Relaxed structures from a DFT study of Ge (Fd-3m); in tension along [100]

They can include metastable forms, forms that only their symmetry keeps from distorting, and reference structures, such as a clean host or a free molecule. Many lattices were held, and may come from another functional.

The crystal (Ge), relaxed in r2SCAN with its tensile strain held at 1% and its other strains free:
{"group": "I4_1/amd", "origin": 2, "cell": {"a": 4.007, "c": 5.738}, "sites": [["Ge", "4b", 0, 0.25, 0.375]]}

The crystal (Ge), relaxed in r2SCAN with its tensile strain held at 2.5% and its other strains free:
{"group": "I4_1/amd", "origin": 2, "cell": {"a": 3.992, "c": 5.823}, "sites": [["Ge", "4b", 0, 0.25, 0.375]]}

The crystal (Ge), relaxed in r2SCAN with its tensile strain held at 5% and its other strains free:
{"group": "I4_1/amd", "origin": 2, "cell": {"a": 3.97, "c": 5.965}, "sites": [["Ge", "4b", 0, 0.25, 0.375]]}

The crystal (Ge), relaxed in r2SCAN with its tensile strain held at 7.5% and its other strains free:
{"group": "I4_1/amd", "origin": 2, "cell": {"a": 3.954, "c": 6.107}, "sites": [["Ge", "4b", 0, 0.25, 0.375]]}

The crystal (Ge), relaxed in r2SCAN with its tensile strain held at 10% and its other strains free:
{"group": "I4_1/amd", "origin": 2, "cell": {"a": 3.94, "c": 6.249}, "sites": [["Ge", "4b", 0, 0.25, 0.375]]}

The crystal (Ge), relaxed in r2SCAN with its tensile strain held at 12.5% and its other strains free:
{"group": "I4_1/amd", "origin": 2, "cell": {"a": 3.926, "c": 6.391}, "sites": [["Ge", "4b", 0, 0.25, 0.375]]}

The crystal (Ge), relaxed in r2SCAN with its tensile strain held at 15% and its other strains free:
{"group": "I4_1/amd", "origin": 2, "cell": {"a": 3.915, "c": 6.533}, "sites": [["Ge", "4b", 0, 0.25, 0.375]]}

The crystal (Ge), relaxed in r2SCAN with its tensile strain held at 17.5% and its other strains free:
{"group": "I4_1/amd", "origin": 2, "cell": {"a": 3.903, "c": 6.675}, "sites": [["Ge", "4b", 0, 0.25, 0.375]]}

The crystal (Ge), relaxed in r2SCAN with its tensile strain held at 20% and its other strains free:
{"group": "I4_1/amd", "origin": 2, "cell": {"a": 3.89, "c": 6.817}, "sites": [["Ge", "4b", 0, 0.25, 0.375]]}

The crystal (Ge), relaxed in r2SCAN with its tensile strain held at 22.5% and its other strains free:
{"group": "I4_1/amd", "origin": 2, "cell": {"a": 3.877, "c": 6.959}, "sites": [["Ge", "4b", 0, 0.25, 0.375]]}

The crystal (Ge), relaxed in r2SCAN with its tensile strain held at 27.5% and its other strains free:
{"group": "I4_1/amd", "origin": 2, "cell": {"a": 3.839, "c": 7.243}, "sites": [["Ge", "4b", 0, 0.25, 0.375]]}

The crystal (Ge), relaxed in r2SCAN with its tensile strain held at 30% and its other strains free:
{"group": "I4_1/amd", "origin": 2, "cell": {"a": 3.801, "c": 7.385}, "sites": [["Ge", "4b", 0, 0.25, 0.375]]}

The crystal (Ge), relaxed in r2SCAN with its tensile strain held at 25% and its other strains free:
{"group": "I4_1/amd", "origin": 2, "cell": {"a": 3.861, "c": 7.101}, "sites": [["Ge", "4b", 0, 0.25, 0.375]]}

The crystal (Ge), relaxed in PBEsol with its tensile strain held at 1% and its other strains free:
{"group": "I4_1/amd", "origin": 2, "cell": {"a": 4.002, "c": 5.732}, "sites": [["Ge", "4b", 0, 0.25, 0.375]]}

The crystal (Ge), relaxed in PBEsol with its tensile strain held at 2.5% and its other strains free:
{"group": "I4_1/amd", "origin": 2, "cell": {"a": 3.987, "c": 5.817}, "sites": [["Ge", "4b", 0, 0.25, 0.375]]}

The crystal (Ge), relaxed in PBEsol with its tensile strain held at 5% and its other strains free:
{"group": "I4_1/amd", "origin": 2, "cell": {"a": 3.965, "c": 5.959}, "sites": [["Ge", "4b", 0, 0.25, 0.375]]}

The crystal (Ge), relaxed in PBEsol with its tensile strain held at 7.5% and its other strains free:
{"group": "I4_1/amd", "origin": 2, "cell": {"a": 3.946, "c": 6.101}, "sites": [["Ge", "4b", 0, 0.25, 0.375]]}

The crystal (Ge), relaxed in PBEsol with its tensile strain held at 10% and its other strains free:
{"group": "I4_1/amd", "origin": 2, "cell": {"a": 3.929, "c": 6.243}, "sites": [["Ge", "4b", 0, 0.25, 0.375]]}

The crystal (Ge), relaxed in PBEsol with its tensile strain held at 12.5% and its other strains free:
{"group": "I4_1/amd", "origin": 2, "cell": {"a": 3.911, "c": 6.385}, "sites": [["Ge", "4b", 0, 0.25, 0.375]]}

The crystal (Ge), relaxed in PBEsol with its tensile strain held at 15% and its other strains free:
{"group": "I4_1/amd", "origin": 2, "cell": {"a": 3.896, "c": 6.526}, "sites": [["Ge", "4b", 0, 0.25, 0.375]]}

The crystal (Ge), relaxed in PBEsol with its tensile strain held at 17.5% and its other strains free:
{"group": "I4_1/amd", "origin": 2, "cell": {"a": 3.88, "c": 6.668}, "sites": [["Ge", "4b", 0, 0.25, 0.375]]}

The crystal (Ge), relaxed in PBEsol with its tensile strain held at 20% and its other strains free:
{"group": "I4_1/amd", "origin": 2, "cell": {"a": 3.864, "c": 6.81}, "sites": [["Ge", "4b", 0, 0.25, 0.375]]}

The crystal (Ge), relaxed in PBEsol with its tensile strain held at 22.5% and its other strains free:
{"group": "I4_1/amd", "origin": 2, "cell": {"a": 3.845, "c": 6.952}, "sites": [["Ge", "4b", 0, 0.25, 0.375]]}

The crystal (Ge), relaxed in PBEsol with its tensile strain held at 25% and its other strains free:
{"group": "I4_1/amd", "origin": 2, "cell": {"a": 3.813, "c": 7.094}, "sites": [["Ge", "4b", 0, 0.25, 0.375]]}

The crystal (Ge), relaxed in PBEsol with its tensile strain held at 27.5% and its other strains free:
{"group": "I4_1/amd", "origin": 2, "cell": {"a": 3.768, "c": 7.236}, "sites": [["Ge", "4b", 0, 0.25, 0.375]]}

The crystal (Ge), relaxed in PBEsol with its tensile strain held at 23.7% and its other strains free:
{"group": "I4_1/amd", "origin": 2, "cell": {"a": 3.83, "c": 7.02}, "sites": [["Ge", "4b", 0, 0.25, 0.375]]}

The crystal (Ge), relaxed in RPBE with its tensile strain held at 1% and its other strains free:
{"group": "I4_1/amd", "origin": 2, "cell": {"a": 4.103, "c": 5.876}, "sites": [["Ge", "4b", 0, 0.25, 0.375]]}

The crystal (Ge), relaxed in RPBE with its tensile strain held at 2.5% and its other strains free:
{"group": "I4_1/amd", "origin": 2, "cell": {"a": 4.089, "c": 5.963}, "sites": [["Ge", "4b", 0, 0.25, 0.375]]}

The crystal (Ge), relaxed in RPBE with its tensile strain held at 5% and its other strains free:
{"group": "I4_1/amd", "origin": 2, "cell": {"a": 4.069, "c": 6.109}, "sites": [["Ge", "4b", 0, 0.25, 0.375]]}

The crystal (Ge), relaxed in RPBE with its tensile strain held at 7.5% and its other strains free:
{"group": "I4_1/amd", "origin": 2, "cell": {"a": 4.052, "c": 6.254}, "sites": [["Ge", "4b", 0, 0.25, 0.375]]}

The crystal (Ge), relaxed in RPBE with its tensile strain held at 10% and its other strains free:
{"group": "I4_1/amd", "origin": 2, "cell": {"a": 4.038, "c": 6.4}, "sites": [["Ge", "4b", 0, 0.25, 0.375]]}

The crystal (Ge), relaxed in RPBE with its tensile strain held at 12.5% and its other strains free:
{"group": "I4_1/amd", "origin": 2, "cell": {"a": 4.025, "c": 6.545}, "sites": [["Ge", "4b", 0, 0.25, 0.375]]}

The crystal (Ge), relaxed in RPBE with its tensile strain held at 15% and its other strains free:
{"group": "I4_1/amd", "origin": 2, "cell": {"a": 4.012, "c": 6.691}, "sites": [["Ge", "4b", 0, 0.25, 0.375]]}

The crystal (Ge), relaxed in RPBE with its tensile strain held at 17.5% and its other strains free:
{"group": "I4_1/amd", "origin": 2, "cell": {"a": 3.998, "c": 6.836}, "sites": [["Ge", "4b", 0, 0.25, 0.375]]}

The crystal (Ge), relaxed in RPBE with its tensile strain held at 20% and its other strains free:
{"group": "I4_1/amd", "origin": 2, "cell": {"a": 3.985, "c": 6.982}, "sites": [["Ge", "4b", 0, 0.25, 0.375]]}

The crystal (Ge), relaxed in RPBE with its tensile strain held at 22.5% and its other strains free:
{"group": "I4_1/amd", "origin": 2, "cell": {"a": 3.973, "c": 7.127}, "sites": [["Ge", "4b", 0, 0.25, 0.375]]}

The crystal (Ge), relaxed in RPBE with its tensile strain held at 27.5% and its other strains free:
{"group": "I4_1/amd", "origin": 2, "cell": {"a": 3.921, "c": 7.418}, "sites": [["Ge", "4b", 0, 0.25, 0.375]]}

The crystal (Ge), relaxed in RPBE with its tensile strain held at 30% and its other strains free:
{"group": "I4_1/amd", "origin": 2, "cell": {"a": 3.879, "c": 7.563}, "sites": [["Ge", "4b", 0, 0.25, 0.375]]}

The crystal (Ge), relaxed in RPBE with its tensile strain held at 25% and its other strains free:
{"group": "I4_1/amd", "origin": 2, "cell": {"a": 3.951, "c": 7.273}, "sites": [["Ge", "4b", 0, 0.25, 0.375]]}
